Relaxed structures: Cmc21 Si2N2O(110) on Pnnm InS(010)

4 cells of Si2N2O(110) on 6 of InS(010), with [001] along [201]; the film is strained by +4.2% and +1.0% in the plane and −2.0% along its normal. The learned potential PET-MAD placed the film on the substrate, for up to three pairs of terminations. DFT then relaxed up to 6 Å on each side of the interface, with the rest of the substrate held and the rest of the film rigid, and the same atoms of each slab alone.

The interface (60 In, 64 N, 32 O, 60 S and 64 Si atoms), relaxed in r2SCAN+rVV10:
280
Lattice="3.9544 8.9754 0 -11.8632 0 0 0 0 57.6" pbc="T T F"
S -9.901 1.839 6.763
S -5.947 1.839 6.763
S -1.993 1.839 6.763
S -5.947 6.327 6.763
S -1.993 6.327 6.763
S 1.962 6.327 6.763
In -7.928 0.785 7.747
In -3.974 0.785 7.747
In -0.019 0.785 7.747
In -7.928 5.273 7.747
In -3.974 5.273 7.747
In -0.019 5.273 7.747
In -7.908 3.924 10.174
In -3.953 3.924 10.174
In 0.001 3.924 10.174
In -7.908 8.412 10.174
In -3.953 8.412 10.174
In 0.001 8.412 10.174
S -9.886 2.329 10.51
S -5.932 2.329 10.51
S -1.977 2.329 10.51
S -5.932 6.816 10.51
S -1.977 6.816 10.51
S 1.977 6.816 10.51
S -7.909 0.085 12.606
S -3.954 0.085 12.606
S 0 0.085 12.606
S -7.909 4.572 12.606
S -3.954 4.572 12.606
S 0 4.572 12.606
In -9.886 1.684 12.967
In -5.932 1.684 12.967
In -1.977 1.684 12.967
In -5.932 6.171 12.967
In -1.977 6.171 12.967
In 1.977 6.171 12.967
In -9.886 2.804 15.517
In -5.932 2.804 15.517
In -1.977 2.804 15.517
In -5.932 7.292 15.517
In -1.977 7.292 15.517
In 1.977 7.292 15.517
S -7.909 4.403 15.878
S -3.954 4.403 15.878
S 0 4.403 15.878
S -7.909 8.891 15.878
S -3.954 8.891 15.878
S 0 8.891 15.878
S -9.886 2.159 17.956
S -5.932 2.159 17.956
S -1.977 2.159 17.956
S -5.932 6.647 17.956
S -1.977 6.647 17.956
S 1.977 6.647 17.956
In -7.909 0.56 18.317
In -3.954 0.56 18.317
In 0 0.56 18.317
In -7.909 5.048 18.317
In -3.954 5.048 18.317
In 0 5.048 18.317
In -7.909 3.928 20.867
In -3.954 3.928 20.867
In 0 3.928 20.867
In -7.909 8.415 20.867
In -3.954 8.415 20.867
In 0 8.415 20.867
S -9.886 2.328 21.228
S -5.932 2.328 21.228
S -1.977 2.328 21.228
S -5.932 6.816 21.228
S -1.977 6.816 21.228
S 1.977 6.816 21.228
S -7.909 0.085 23.306
S -3.954 0.085 23.306
S 0 0.085 23.306
S -7.909 4.572 23.306
S -3.954 4.572 23.306
S 0 4.572 23.306
In -9.886 1.684 23.667
In -5.932 1.684 23.667
In -1.977 1.684 23.667
In -5.932 6.171 23.667
In -1.977 6.171 23.667
In 1.977 6.171 23.667
In -9.886 2.804 26.217
In -5.932 2.804 26.217
In -1.977 2.804 26.217
In -5.932 7.292 26.217
In -1.977 7.292 26.217
In 1.977 7.292 26.217
S -7.909 4.403 26.578
S -3.954 4.403 26.578
S 0 4.403 26.578
S -7.909 8.891 26.578
S -3.954 8.891 26.578
S 0 8.891 26.578
S -5.781 2.028 28.623
S -2.091 2.059 28.642
S -9.877 2.335 28.64
S 1.927 6.543 28.653
S -5.897 6.72 28.744
S -1.915 6.658 28.707
In 0.025 0.786 28.922
In -7.799 5.037 28.918
In -3.891 5.177 28.997
In -7.89 0.609 29.086
In -0.053 4.702 29.14
In 0.105 8.943 29.1
In -4.341 3.095 30.756
In -7.433 8.356 31.191
In -8.748 4.877 31.426
In -7.947 1.119 31.909
In 0.416 8.502 31.924
S -2.229 1.872 31.973
In -0.436 3.906 32.007
S -1.054 6.362 32.181
S -5.522 1.602 32.253
S -9.932 2.992 32.317
S -5.315 7.913 32.338
S 2.728 7.088 32.375
N -1.239 3.626 34.021
N -8.215 1.165 34.077
Si -2.301 2.336 34.139
N 0.467 8.167 34.079
N -6.314 5.79 34.158
Si -0.514 6.804 34.231
Si -5.361 8.893 34.291
O -10.848 0.364 34.64
O -3.816 2.679 34.647
Si -7.28 4.622 34.684
O -8.87 4.791 34.756
O -2.012 7.073 34.792
N -1.614 1.05 35.09
N 0.341 5.568 35.138
N -6.546 3.203 35.213
N -4.642 7.75 35.351
Si 1.376 8.613 35.447
Si -7.492 1.76 35.487
Si -0.542 4.106 35.486
Si -5.522 6.286 35.557
Si 0.018 1.144 35.706
Si -4.855 3.354 35.73
Si 1.951 5.661 35.751
Si -2.987 7.856 35.83
N 0.486 2.788 36.042
N 2.44 7.296 36.017
N -6.439 0.513 36.109
N -4.45 4.997 36.094
O -8.69 2.194 36.538
O -1.744 4.425 36.563
O 0.262 8.945 36.615
O -6.737 6.626 36.653
Si -5.038 0.746 37.125
Si -10.001 3.004 37.096
Si -3.06 5.229 37.125
Si -8.05 7.5 37.105
N -11.71 0.233 37.179
N -4.746 2.451 37.196
N -9.744 4.724 37.202
N -2.798 6.927 37.259
N -10.406 2.334 38.64
N -5.465 0.087 38.659
Si 0.389 0.977 38.73
Si -4.549 3.215 38.738
N -3.478 4.561 38.656
Si 2.364 5.469 38.746
N -8.464 6.844 38.652
Si -2.573 7.706 38.763
O -1.089 1.42 39.276
O -6.032 3.664 39.276
O 0.888 5.908 39.276
O -4.055 8.152 39.276
N -3.794 2.041 39.784
N -8.737 4.285 39.784
N -1.817 6.529 39.784
N -6.76 8.773 39.784
Si -4.705 0.603 40.118
Si -9.648 2.846 40.118
Si -2.728 5.09 40.118
Si -7.671 7.334 40.118
Si -2.138 2.132 40.314
Si -7.081 4.376 40.314
Si -0.161 6.62 40.314
Si -5.104 8.864 40.314
N -8.618 1.536 40.647
N -1.698 3.78 40.647
N -6.641 6.024 40.647
N 0.279 8.268 40.647
O -5.922 0.933 41.166
O 0.998 3.176 41.166
O -3.945 5.42 41.166
O 2.975 7.664 41.166
Si -7.241 1.757 41.694
Si -0.32 4.001 41.694
Si -5.263 6.245 41.694
Si 1.657 8.488 41.694
N -2.012 1.216 41.781
N -6.955 3.46 41.781
N -0.035 5.704 41.781
N -4.978 7.948 41.781
N -7.679 1.1 43.227
N -0.759 3.343 43.227
N -5.702 5.587 43.227
N 1.218 7.831 43.227
Si -1.812 1.979 43.314
Si -6.755 4.223 43.314
Si 0.165 6.467 43.314
Si -4.778 8.711 43.314
O -10.216 0.178 43.85
O -3.296 2.422 43.85
O -8.239 4.666 43.85
O -1.319 6.91 43.85
N -1.058 0.799 44.358
N -6.001 3.043 44.358
N 0.919 5.287 44.358
N -4.024 7.531 44.358
Si -6.912 1.605 44.692
Si 0.008 3.848 44.692
Si -4.935 6.092 44.692
Si 1.985 8.336 44.692
Si -11.265 0.89 44.889
Si -4.345 3.134 44.889
Si -9.288 5.378 44.889
Si -2.368 7.622 44.889
N -5.882 0.294 45.221
N 1.038 2.538 45.221
N -3.905 4.782 45.221
N 3.015 7.026 45.221
O -8.13 1.935 45.741
O -1.209 4.178 45.741
O -6.152 6.422 45.741
O 0.768 8.666 45.741
Si -4.499 0.518 46.262
N -4.201 2.215 46.349
Si -9.442 2.762 46.262
N -9.144 4.459 46.349
Si -2.521 5.006 46.262
N -2.224 6.702 46.349
Si -7.465 7.25 46.262
N -7.167 8.946 46.349
N -9.864 2.099 47.799
N -2.944 4.342 47.799
N -7.887 6.586 47.799
N -0.967 8.83 47.799
Si -10.938 0.742 47.883
Si -4.017 2.986 47.883
Si -8.96 5.23 47.883
Si -2.04 7.473 47.883
O -0.567 1.236 48.342
O -5.51 3.48 48.342
O 1.41 5.724 48.342
O -3.533 7.968 48.342
N -3.265 1.81 48.945
N -8.209 4.053 48.945
N -1.288 6.297 48.945
N -6.231 8.541 48.945
Si -4.141 0.347 49.255
Si -9.084 2.591 49.255
Si -2.164 4.834 49.255
Si -7.107 7.078 49.255
Si -1.587 1.859 49.511
Si -6.53 4.103 49.511
Si 0.39 6.347 49.511
Si -4.553 8.591 49.511
N -8.055 1.279 49.775
N -1.135 3.523 49.775
N -6.078 5.767 49.775
N 0.842 8.011 49.775
O -5.401 0.552 50.329
O -10.344 2.795 50.329
O -3.424 5.039 50.329
O -8.367 7.283 50.329
Si -6.549 1.669 50.433
Si 0.371 3.913 50.433
Si -4.572 6.157 50.433
Si 2.348 8.401 50.433
N -1.365 0.944 50.888
N -6.308 3.188 50.888
N 0.612 5.432 50.888
N -4.331 7.676 50.888

The strained slab of Cmc21 Si2N2O(110) alone (64 N, 32 O and 64 Si atoms), relaxed in r2SCAN+rVV10:
160
Lattice="3.9544 8.9754 0 -11.8632 0 0 0 0 30.24" pbc="T T F"
N -8.28 1.421 6.739
N -1.359 3.665 6.74
N -6.303 5.909 6.739
N 0.618 8.153 6.739
Si -9.236 0.214 7.178
Si -2.316 2.459 7.178
Si -7.259 4.702 7.178
Si -0.338 6.946 7.178
O -10.831 0.35 7.299
O -3.91 2.594 7.299
O -8.853 4.837 7.299
O -1.933 7.081 7.299
N -1.587 1.078 7.83
N -6.53 3.321 7.83
N 0.391 5.566 7.83
N -4.553 7.809 7.83
Si -7.455 1.869 8.113
Si -0.534 4.113 8.113
Si -5.478 6.356 8.113
Si 1.443 8.601 8.113
Si 0.066 1.187 8.369
Si -4.877 3.431 8.368
Si 2.043 5.675 8.369
Si -2.9 7.919 8.368
N -6.364 0.576 8.671
N 0.556 2.82 8.671
N -4.387 5.064 8.671
N 2.533 7.308 8.671
O -3.634 0.008 9.287
O -8.577 2.252 9.287
O -1.657 4.496 9.287
O -6.6 6.739 9.287
Si -4.991 0.805 9.74
Si -9.934 3.049 9.74
Si -3.014 5.293 9.74
Si -7.957 7.536 9.74
N -11.641 0.275 9.826
N -4.721 2.519 9.826
N -9.664 4.763 9.826
N -2.744 7.007 9.826
N -5.434 0.152 11.276
N -10.377 2.396 11.276
N -3.457 4.64 11.276
N -8.4 6.884 11.276
Si 0.433 1.035 11.365
Si -4.51 3.279 11.365
Si 2.41 5.523 11.365
Si -2.533 7.767 11.365
O -1.047 1.478 11.897
O -5.99 3.721 11.897
O 0.931 5.965 11.897
O -4.013 8.209 11.897
N -3.752 2.099 12.405
N -8.695 4.343 12.405
N -1.774 6.586 12.405
N -6.717 8.83 12.405
Si -4.663 0.66 12.739
Si -9.606 2.904 12.739
Si -2.686 5.148 12.739
Si -7.629 7.391 12.739
Si -2.096 2.19 12.935
Si -7.039 4.434 12.935
Si -0.119 6.677 12.935
Si -5.062 8.921 12.935
N -8.576 1.593 13.268
N -1.656 3.837 13.268
N -6.599 6.081 13.268
N 0.321 8.325 13.268
O -5.88 0.99 13.787
O 1.04 3.234 13.787
O -3.903 5.478 13.787
O 3.017 7.721 13.787
Si -7.199 1.814 14.315
Si -0.278 4.058 14.315
Si -5.221 6.302 14.315
Si 1.699 8.546 14.315
N -1.97 1.273 14.402
N -6.913 3.517 14.402
N 0.007 5.761 14.402
N -4.936 8.005 14.402
N -7.637 1.157 15.848
N -0.717 3.401 15.848
N -5.66 5.644 15.848
N 1.26 7.888 15.848
Si -1.77 2.037 15.935
Si -6.713 4.28 15.935
Si 0.207 6.524 15.935
Si -4.736 8.768 15.935
O -10.174 0.236 16.471
O -3.254 2.479 16.471
O -8.197 4.723 16.471
O -1.277 6.967 16.471
N -1.016 0.857 16.979
N -5.959 3.101 16.979
N 0.961 5.344 16.979
N -3.982 7.588 16.979
Si -6.87 1.662 17.313
Si 0.05 3.906 17.313
Si -4.893 6.15 17.313
Si 2.027 8.393 17.313
Si -11.223 0.948 17.51
Si -4.303 3.192 17.51
Si -9.246 5.436 17.51
Si -2.326 7.679 17.51
N -5.84 0.351 17.842
N 1.08 2.595 17.842
N -3.863 4.839 17.842
N 3.057 7.083 17.842
O -8.088 1.992 18.361
O -1.167 4.236 18.361
O -6.11 6.48 18.361
O 0.81 8.723 18.361
Si -4.457 0.576 18.883
Si -9.4 2.819 18.883
Si -2.479 5.063 18.883
Si -7.422 7.307 18.883
N -11.079 0.028 18.97
N -4.159 2.272 18.97
N -9.102 4.516 18.97
N -2.182 6.76 18.97
N -9.822 2.156 20.42
N -2.902 4.4 20.42
N -7.845 6.644 20.42
N -0.925 8.887 20.42
Si -10.896 0.799 20.504
Si -3.975 3.043 20.504
Si -8.918 5.287 20.504
Si -1.998 7.531 20.504
O -0.525 1.293 20.963
O -5.468 3.537 20.963
O 1.452 5.781 20.963
O -3.491 8.025 20.963
N -3.223 1.867 21.566
N -8.166 4.111 21.566
N -1.246 6.354 21.566
N -6.189 8.598 21.566
Si -4.099 0.404 21.876
Si -9.042 2.648 21.876
Si -2.122 4.892 21.876
Si -7.064 7.136 21.876
Si -1.545 1.916 22.131
Si -6.488 4.16 22.131
Si 0.432 6.404 22.131
Si -4.511 8.648 22.131
N -8.013 1.336 22.396
N -1.093 3.58 22.396
N -6.036 5.824 22.396
N 0.884 8.068 22.396
O -5.359 0.609 22.95
O -10.302 2.853 22.95
O -3.381 5.096 22.95
O -8.325 7.34 22.95
Si -6.507 1.726 23.054
Si 0.413 3.97 23.054
Si -4.53 6.214 23.054
Si 2.39 8.458 23.054
N -1.323 1.002 23.509
N -6.266 3.245 23.509
N 0.654 5.489 23.509
N -4.289 7.733 23.509
